Relaxed crystal structures

PrCoBN (P4/nmm), relaxed in r2SCAN:
{"group": "P4/nmm", "origin": 2, "cell": {"a": 3.658, "c": 7.441}, "sites": [["Pr", "2c", 0.25, 0.25, 0.3219], ["Co", "2a", 0.75, 0.25, 0], ["B", "2c", 0.25, 0.25, 0.8637], ["N", "2c", 0.25, 0.25, 0.6624]]}

LaCoGeN (P4/nmm), relaxed in r2SCAN:
{"group": "P4/nmm", "origin": 2, "cell": {"a": 3.857, "c": 8.529}, "sites": [["La", "2c", 0.25, 0.25, 0.3429], ["Co", "2a", 0.75, 0.25, 0], ["Ge", "2c", 0.25, 0.25, 0.8541], ["N", "2c", 0.25, 0.25, 0.6273]]}

CaCoSiN (P4/nmm), relaxed in r2SCAN:
{"group": "P4/nmm", "origin": 2, "cell": {"a": 3.639, "c": 8.392}, "sites": [["Ca", "2c", 0.25, 0.25, 0.3601], ["Co", "2a", 0.75, 0.25, 0], ["Si", "2c", 0.25, 0.25, 0.8465], ["N", "2c", 0.25, 0.25, 0.6448]]}
